Relaxed point defects in CuSc3O6 (R3)

Each is one defect in a periodic cell, named by the atoms that it adds and removes. Nearby atoms may have rearranged, and its site needn't be the most stable one. Unless it was free, the lattice is the bulk crystal's, which may come from another functional.

One O vacancy (Cu8O47Sc24, net moment 14 μB), relaxed in r2SCAN:
79
Lattice="5.2431 9.0813 0 0 -18.1625 0 0 6.0542 -9.3561" pbc="T T T"
Cu 0.005 -9.093 -9.152
Cu 2.579 -4.466 -9.165
Cu 2.67 4.549 -9.105
Cu 5.219 9.095 -9.128
O 1.017 -10.548 -8.171
O 0.743 -7.498 -8.179
O 0.872 -4.704 -8.176
O 3.28 -2.919 -8.168
O 1.008 -1.408 -8.183
O 3.493 -0.156 -8.186
O 3.664 3.109 -8.172
O 3.365 6.133 -8.156
O 3.483 8.876 -8.166
O 0.636 1.655 -8.149
O 0.436 4.25 -8.124
Sc 0.02 -3.026 -7.374
Sc 5.152 -3.049 -7.37
Sc 2.633 1.517 -7.414
Sc 2.517 -7.774 -7.259
Sc 2.605 -1.488 -6.695
Sc 5.238 3.036 -6.714
Sc 2.609 7.443 -6.687
Sc 0.112 3.023 -6.538
O 1.89 -6.234 -5.903
O 4.159 1.529 -5.855
O 4.15 10.611 -5.855
O 1.87 -8.978 -5.821
O 4.446 -4.399 -5.783
O 1.535 -2.973 -5.801
O 4.423 -1.722 -5.811
O 1.852 0.204 -5.839
O 1.905 2.861 -5.797
O 4.523 4.703 -5.792
O 1.512 5.988 -5.837
O 4.436 7.359 -5.793
Sc 2.59 -4.527 -4.958
Sc 5.217 -0.012 -4.988
Sc 5.239 9.063 -4.955
Sc 2.675 4.559 -4.902
Cu 2.633 -7.553 -4.458
Cu 0.01 -3.013 -4.454
Cu 5.238 -3.04 -4.465
Cu 2.637 1.516 -4.479
O 0.779 -10.49 -3.576
O 0.836 -7.664 -3.593
O 1.028 -13.54 -3.485
O 3.67 -8.992 -3.519
O 3.355 -5.977 -3.507
O 1.025 -4.444 -3.481
O 3.492 -3.213 -3.511
O 0.747 -1.419 -3.488
O 3.641 0.095 -3.54
O 0.873 1.351 -3.523
O 3.351 3.121 -3.473
O 3.505 5.888 -3.471
Sc 0.02 -15.149 -2.682
Sc 2.626 -10.56 -2.67
Sc 2.682 -1.508 -2.665
Sc 5.236 3.053 -2.675
Sc 0.026 -9.039 -2.067
Sc 2.662 -4.553 -2.021
Sc 0.014 -0.015 -1.991
Sc 2.606 4.563 -1.964
O 1.847 -9.12 -1.318
O 4.31 -1.51 -1.304
O 1.919 -11.927 -1.066
O 4.498 -7.403 -1.129
O 1.524 -5.969 -1.106
O 4.478 -4.735 -1.131
O 1.966 -2.879 -1.116
O 1.831 -0.222 -1.111
O 4.491 1.702 -1.134
O 1.548 3.032 -1.124
O 4.407 4.389 -1.052
O 4.176 7.586 -1.097
Sc 0.149 -3.005 -0.379
Sc 2.599 -7.559 -0.305
Sc 5.24 -2.982 -0.307
Sc 2.624 1.48 -0.281
